Relaxed crystal structures

KAs4O6Br (P6/mmm), relaxed in PBE:
{"group": "P6/mmm", "cell": {"a": 5.335, "c": 9.341}, "sites": [["K", "1a", 0, 0, 0], ["As", "4h", "1/3", "2/3", 0.2946], ["O", "6i", 0.5, 0, 0.1885], ["Br", "1b", 0, 0, 0.5]]}

KLu3Au2O6 (R-3m), relaxed in PBE:
{"group": "R-3m", "cell": {"a": 3.456, "c": 55.404}, "sites": [["K", "3a", 0, 0, 0], ["Lu", "3b", 0, 0, 0.5], ["Lu", "6c", 0, 0, 0.2772], ["Au", "6c", 0, 0, 0.1113], ["O", "6c", 0, 0, 0.3688], ["O", "6c", 0, 0, 0.0743], ["O", "6c", 0, 0, 0.1482]]}

LuAuO2 (R-3m), relaxed in PBE:
{"group": "R-3m", "cell": {"a": 3.488, "c": 18.303}, "sites": [["Au", "3a", 0, 0, 0], ["Lu", "3b", 0, 0, 0.5], ["O", "6c", 0, 0, 0.1117]]}

KBiTi2O6 (I4mm), relaxed in PBE:
{"group": "I4mm", "cell": {"a": 5.428, "c": 9.569}, "sites": [["K", "2a", 0, 0, 0.545], ["Bi", "2a", 0, 0, 0.1108], ["Ti", "4b", 0, 0.5, 0.3018], ["O", "4b", 0, 0.5, -0.0183], ["O", "8c", 0.2417, 0.2417, 0.2461]]}

KTlLu2O4 (R-3m), relaxed in PBE:
{"group": "R-3m", "cell": {"a": 3.418, "c": 38.289}, "sites": [["K", "3a", 0, 0, 0], ["Tl", "3b", 0, 0, 0.5], ["Lu", "6c", 0, 0, 0.2519], ["O", "6c", 0, 0, 0.1103], ["O", "6c", 0, 0, 0.3848]]}

KBiHf2O6 (Pmc21), relaxed in PBE:
{"group": "Pmc2_1", "cell": {"a": 8.308, "b": 5.853, "c": 5.961}, "sites": [["Bi", "2a", 0, 0.736, 0.12], ["K", "2b", 0.5, 0.754, 0.0336], ["Hf", "4c", 0.2577, 0.7584, 0.5334], ["O", "2a", 0, 0.7976, 0.4837], ["O", "2b", 0.5, 0.7087, 0.5229], ["O", "4c", 0.2037, 0.5147, 0.2491], ["O", "4c", 0.2579, 0.0055, 0.7653]]}

KHf2O3N (Cmcm), relaxed in PBE:
{"group": "Cmcm", "cell": {"a": 3.206, "b": 10.865, "c": 10.94}, "sites": [["K", "4c", 0, 0.3867, 0.25], ["Hf", "8f", 0, 0.1298, 0.0699], ["O", "4c", 0, 0.0858, 0.25], ["N", "4b", 0, 0.5, 0], ["O", "8f", 0, 0.247, 0.5958]]}

KBiHf2O6 (P21/m), relaxed in PBE:
{"group": "P2_1/m", "cell": {"a": 5.901, "b": 8.178, "c": 5.803, "beta": 89.59}, "sites": [["Bi", "2e", 0.0649, 0.25, 0.9859], ["K", "2e", 0.522, 0.25, 0.5081], ["Hf", "2b", 0.5, 0, 0], ["Hf", "2c", 0, 0, 0.5], ["O", "2e", 0.4566, 0.25, 0.0674], ["O", "2e", 0.9986, 0.25, 0.4075], ["O", "4f", 0.2553, 0.0451, 0.7449], ["O", "4f", 0.7791, 0.0419, 0.7802]]}
